Relaxed structures: CuGa2 with Sn on 7 of 14 Ga sites

The cell and atoms relaxed within their starting symmetry. The learned potential PET-MAD chose the sites of any additives.

The crystal (Cu7Ga7Sn7), relaxed in r2SCAN:
21
Lattice="7.4049 -0.2461 -0.1895 1.2181 7.0567 -0.0435 2.6349 2.0795 7.4854" pbc="T T T"
Cu 7.014 -0.097 -0.125
Ga 5.102 1.588 0.038
Ga 7.755 4.589 0.484
Cu 5.458 6.381 0.69
Ga 2.035 0.904 1.157
Sn 5.365 3.752 1.738
Cu 2.045 6.022 2.101
Sn 7.309 7.24 2.432
Sn 2.477 3.112 2.709
Cu 7.767 4.316 3.038
Sn 4.421 6.53 3.419
Ga 6.646 2.325 4.036
Cu 4.501 3.822 4.355
Ga 9.215 5.773 4.483
Cu 8.901 3.128 5.074
Ga 3.42 1.679 5.155
Sn 6.565 5.085 5.422
Ga 9.124 7.944 5.838
Cu 5.663 2.626 6.321
Sn 3.343 4.587 6.742
Sn 5.861 7.345 7.228
